Relaxed structures: Fm-3m Ag(100) on I-42d AgGaS2(101)

4 cells of Ag(100) on 1 of AgGaS2(101), with [01-1] along [010]; the film is strained by +2.2% and −0.7% in the plane and −1.0% along its normal. The learned potential PET-MAD placed the film on the substrate, for up to three pairs of terminations. DFT then relaxed up to 6 Å on each side of the interface, with the rest of the substrate held and the rest of the film rigid, and the same atoms of each slab alone.

The interface (Ag34Ga10S20), relaxed in r2SCAN+rVV10:
64
Lattice="5.7346 0 0 2.8673 5.9002 0 0 0 50.4" pbc="T T F"
S 4.384 3.413 7.392
S 1.589 1.16 8.188
Ga 5.394 5.062 8.403
Ga 2.873 2.864 8.958
S 7.289 4.713 9.518
Ag 5.861 0.816 10.227
S 4.058 2.475 10.897
Ag 5.728 4.291 11.49
S 1.434 0.329 12.345
Ga 2.867 2.046 12.781
S 7.386 3.87 13.408
Ga 2.867 5.693 14.034
S 4.301 1.511 14.471
Ag 5.735 3.44 15.287
S 4.084 5.263 15.914
Ag 2.867 1.186 16.54
S 7.168 3.115 17.357
Ga 2.867 4.833 17.793
S 4.518 0.756 18.42
Ga 5.735 2.58 19.046
S 4.301 4.298 19.483
Ag 2.867 0.326 20.299
S 1.216 2.15 20.926
Ag 2.867 3.973 21.552
S 4.301 0.002 22.369
Ga 5.735 1.72 22.805
S 4.518 3.543 23.432
Ga 5.735 5.367 24.058
S 1.434 1.184 24.495
Ag 2.867 3.113 25.311
S 6.951 4.937 25.938
Ag 5.883 0.741 26.67
S 4.325 2.675 27.285
Ga 5.731 4.405 27.772
S 1.711 0.297 28.625
Ga 2.983 2.207 29.06
S 7.088 3.746 29.441
S 4.14 2.221 31.006
Ag 4.447 5.304 31.015
Ag 7.37 5.552 31.046
Ag 3.006 3.886 32.946
Ag 2.952 0.957 32.995
Ag 5.907 0.972 33.018
Ag 5.907 3.892 32.967
Ag 1.572 2.448 34.989
Ag 4.439 2.429 34.997
Ag 4.444 5.367 34.964
Ag 7.311 5.371 34.967
Ag 3.005 0.949 36.981
Ag 5.876 0.954 36.99
Ag 3.006 3.909 36.991
Ag 5.867 3.907 37.002
Ag 1.571 2.43 39
Ag 4.438 2.43 39
Ag 4.438 5.381 39
Ag 7.305 5.381 39
Ag 3.001 0.954 41.028
Ag 5.868 0.954 41.028
Ag 3.001 3.904 41.028
Ag 5.868 3.904 41.028
Ag 1.566 2.431 43.011
Ag 4.434 2.431 43.011
Ag 4.434 5.381 43.011
Ag 7.301 5.381 43.011

The strained slab of Fm-3m Ag(100) alone (Ag24), relaxed in r2SCAN+rVV10:
24
Lattice="5.7346 0 0 2.8673 5.9002 0 0 0 24" pbc="T T F"
Ag 2.991 0.962 6.98
Ag 5.858 0.962 6.98
Ag 2.991 3.912 6.98
Ag 5.858 3.912 6.98
Ag 1.558 2.435 8.964
Ag 4.425 2.435 8.964
Ag 4.425 5.385 8.964
Ag 7.292 5.385 8.964
Ag 2.993 0.96 10.991
Ag 5.86 0.96 10.991
Ag 2.993 3.91 10.991
Ag 5.86 3.91 10.991
Ag 1.561 2.435 13.009
Ag 4.428 2.435 13.009
Ag 4.428 5.385 13.009
Ag 7.296 5.385 13.009
Ag 2.991 0.958 15.037
Ag 5.859 0.958 15.037
Ag 2.991 3.908 15.037
Ag 5.859 3.908 15.037
Ag 1.557 2.435 17.02
Ag 4.424 2.435 17.02
Ag 4.424 5.385 17.02
Ag 7.292 5.385 17.02

The interface (Ag34Ga10S20), relaxed in r2SCAN+rVV10:
64
Lattice="5.7346 0 0 2.8673 5.9002 0 0 0 50.4" pbc="T T F"
S 6.604 5.686 7.35
Ag 2.686 4.28 7.81
Ag 5.454 1.109 8.594
S 4.417 3.369 9.124
Ga 5.815 5.209 9.388
S 1.679 1.091 10.115
Ga 2.863 2.936 10.768
S 7.161 4.65 11.184
Ag 5.754 0.664 11.989
S 4.084 2.476 12.632
Ag 5.735 4.3 13.258
S 1.434 0.329 14.074
Ga 2.867 2.046 14.511
S 7.386 3.87 15.138
Ga 2.867 5.693 15.764
S 4.301 1.511 16.201
Ag 5.735 3.44 17.017
S 4.084 5.263 17.644
Ag 2.867 1.186 18.27
S 7.168 3.115 19.086
Ga 2.867 4.833 19.523
S 4.518 0.756 20.15
Ga 5.735 2.58 20.776
S 4.301 4.298 21.213
Ag 2.867 0.326 22.029
S 1.216 2.15 22.655
Ag 2.867 3.973 23.282
S 4.301 0.002 24.098
Ga 5.735 1.72 24.535
S 4.518 3.543 25.162
Ga 5.735 5.367 25.788
S 1.419 1.164 26.24
Ag 2.811 3.138 27.023
S 6.951 4.988 27.661
Ag 5.927 0.746 28.431
S 4.361 2.675 28.981
Ga 5.717 4.421 29.49
S 1.715 0.309 30.378
Ga 3.161 2.114 30.856
S 7.364 3.976 30.995
Ag 4.145 5.51 32.893
Ag 7.032 5.652 32.934
Ag 1.252 2.537 33.08
Ag 4.192 2.572 33.109
Ag 2.712 1.076 35.013
Ag 5.611 1.076 35.03
Ag 2.727 4.111 35.002
Ag 5.596 4.113 34.998
Ag 1.298 2.601 37
Ag 4.162 2.597 37.006
Ag 7.027 5.547 37.038
Ag 4.161 5.529 37.062
Ag 2.728 1.117 39.035
Ag 5.596 1.117 39.035
Ag 2.728 4.067 39.035
Ag 5.596 4.067 39.035
Ag 1.292 2.591 41.063
Ag 4.159 2.591 41.063
Ag 4.159 5.541 41.063
Ag 7.026 5.541 41.063
Ag 2.724 1.117 43.047
Ag 5.591 1.117 43.047
Ag 2.724 4.067 43.047
Ag 5.591 4.067 43.047
